Relaxed crystal structures

PrTe2Se (Cmcm), relaxed in optB86b-vdW:
{"group": "Cmcm", "cell": {"a": 4.298, "b": 25.391, "c": 4.298}, "sites": [["Pr", "4c", 0, 0.1773, 0.25], ["Te", "4c", 0, 0.5727, 0.25], ["Te", "4c", 0, 0.9273, 0.25], ["Se", "4c", 0, 0.2959, 0.25]]}

ZrTeSe (P3m1), relaxed in optB86b-vdW:
{"group": "P3m1", "cell": {"a": 3.846, "c": 6.461}, "sites": [["Zr", "1a", 0, 0, 0], ["Te", "1b", "1/3", "2/3", 0.2926], ["Se", "1c", "2/3", "1/3", 0.7666]]}

ZrTeSe (P3m1), relaxed in optB86b-vdW:
{"group": "P3m1", "cell": {"a": 3.85, "c": 13.146}, "sites": [["Zr", "1a", 0, 0, 0], ["Te", "1b", "1/3", "2/3", 0.1438], ["Te", "1c", "2/3", "1/3", 0.3948], ["Zr", "1b", "1/3", "2/3", 0.539], ["Se", "1a", 0, 0, 0.6529], ["Se", "1c", "2/3", "1/3", 0.8857]]}

HfTeSe (P3m1), relaxed in optB86b-vdW:
{"group": "P3m1", "cell": {"a": 3.828, "c": 13.164}, "sites": [["Hf", "1a", 0, 0, 0], ["Te", "1b", "1/3", "2/3", 0.1417], ["Te", "1c", "2/3", "1/3", 0.3957], ["Hf", "1b", "1/3", "2/3", 0.5377], ["Se", "1a", 0, 0, 0.6509], ["Se", "1c", "2/3", "1/3", 0.8864]]}

ZrSe2 (P63/mmc), relaxed in optB86b-vdW:
{"group": "P6_3/mmc", "cell": {"a": 3.766, "c": 13.48}, "sites": [["Zr", "2a", 0, 0, 0], ["Se", "4f", "1/3", "2/3", 0.118]]}

TiTeSe (P3m1), relaxed in optB86b-vdW:
{"group": "P3m1", "cell": {"a": 3.615, "c": 13.096}, "sites": [["Ti", "1a", 0, 0, 0], ["Te", "1b", "1/3", "2/3", 0.1413], ["Te", "1c", "2/3", "1/3", 0.4041], ["Ti", "1b", "1/3", "2/3", 0.5459], ["Se", "1a", 0, 0, 0.6554], ["Se", "1c", "2/3", "1/3", 0.8899]]}

NbTeSe (P3m1), relaxed in optB86b-vdW:
{"group": "P3m1", "cell": {"a": 3.564, "c": 6.538}, "sites": [["Nb", "1a", 0, 0, 0], ["Te", "1b", "1/3", "2/3", 0.292], ["Se", "1c", "2/3", "1/3", 0.7541]]}

TaTeSe (R3m), relaxed in optB86b-vdW:
{"group": "R3m", "cell": {"a": 3.557, "c": 20.071}, "sites": [["Ta", "3a", 0, 0, 0], ["Te", "3a", 0, 0, 0.7619], ["Se", "3a", 0, 0, 0.587]]}

TiTeSe (P3m1), relaxed in r2SCAN+D4:
{"group": "P3m1", "cell": {"a": 3.668, "c": 13.206}, "sites": [["Ti", "1a", 0, 0, 0], ["Te", "1b", "1/3", "2/3", 0.1373], ["Te", "1c", "2/3", "1/3", 0.4098], ["Ti", "1b", "1/3", "2/3", 0.5474], ["Se", "1a", 0, 0, 0.6521], ["Se", "1c", "2/3", "1/3", 0.8948]]}
